Relaxed structures: CdS0.5625Te0.4375/Hg0.5Zn0.5Te on ZnTe(001)

Each layer is strained to the substrate's lattice, and an alloy is one quasirandom cell.

A superlattice of the two layers (Cd24Hg12S15Te33Zn12), relaxed in r2SCAN:
96
Lattice="8.6083 0 0 0 8.6083 0 0 0 38.384" pbc="T T T"
Cd 0.127 0.014 0.733
Cd 4.177 8.563 0.795
Cd 8.564 4.288 0.926
Cd 4.357 4.327 1.022
S 2.126 0.013 2.318
S 2.125 4.294 2.321
Te 6.483 0.025 2.395
S 6.497 4.281 2.457
Cd 2.051 6.458 3.686
Cd 2.15 2.158 3.765
Cd 6.608 6.335 3.974
Cd 6.462 2.272 4.071
S 0.103 2.177 5.326
S 4.21 2.18 5.328
S 0.121 6.441 5.369
Te 4.229 6.443 5.431
Cd 0.15 0.017 6.737
Cd 0.164 4.297 6.776
Cd 4.155 0.2 6.945
Cd 4.142 4.117 6.986
S 2.085 0.065 8.44
Te 6.522 0.078 8.435
S 2.083 4.248 8.46
Te 6.519 4.242 8.456
Cd 2.136 6.458 9.769
Cd 2.006 2.162 9.956
Cd 6.444 6.476 10.123
Cd 6.649 2.148 10.322
S 0.138 2.196 11.729
Te 4.222 2.161 11.698
Te 0.103 6.434 11.725
Te 4.183 6.431 11.721
Cd 0.203 0.168 13.252
Cd 0.052 4.156 13.386
Cd 4.099 0.004 13.461
Cd 4.271 4.28 13.525
S 6.501 4.223 14.815
Te 6.518 0.053 14.869
S 2.116 4.236 14.92
S 2.076 0.071 14.998
Cd 6.605 6.275 16.314
Cd 2.011 6.431 16.261
Cd 2.131 2.191 16.481
Cd 6.465 2.307 16.517
S 4.302 2.196 17.942
S 8.606 2.299 17.913
S 0.015 6.305 17.854
Te 4.294 6.44 17.88
Zn 0.006 4.321 19.117
Zn 4.332 0.18 19.174
Zn 4.283 4.156 19.284
Hg 8.578 8.574 19.272
Te 2.11 4.283 20.715
Te 6.477 4.371 20.744
Te 2.283 0.041 20.8
Te 6.314 8.555 20.895
Zn 6.4 6.4 22.42
Hg 6.483 2.228 22.528
Hg 2.212 6.426 22.524
Hg 2.159 2.207 22.575
Te 8.476 6.454 24.05
Te 4.445 6.331 24.207
Te -0.001 2.134 24.318
Te 4.327 2.254 24.358
Zn 4.338 4.334 25.939
Hg 4.348 8.552 25.919
Hg 8.552 4.388 25.975
Hg 8.537 8.497 25.982
Te 2.263 4.423 27.545
Te 6.322 4.314 27.678
Te 2.157 8.477 27.678
Te 6.427 8.604 27.822
Hg 2.194 2.184 29.25
Zn 6.402 2.198 29.263
Zn 2.205 6.404 29.273
Zn 6.402 6.415 29.269
Te 8.602 6.324 30.715
Te 8.489 2.26 30.841
Te 4.307 6.454 30.87
Te 4.414 2.148 30.986
Zn 8.529 4.337 32.437
Hg 8.577 8.554 32.416
Zn 4.344 4.339 32.452
Zn 4.334 8.569 32.47
Te 2.131 4.33 33.857
Te 2.245 8.603 34.035
Te 6.443 4.421 34.057
Te 6.362 8.465 34.15
Hg 2.218 2.246 35.703
Hg 6.428 2.157 35.722
Hg 2.158 6.387 35.767
Zn 6.444 6.418 35.804
Te 0.031 2.211 37.444
Te 8.517 6.404 37.422
Te 4.391 6.375 37.455
Te 4.302 2.211 37.559
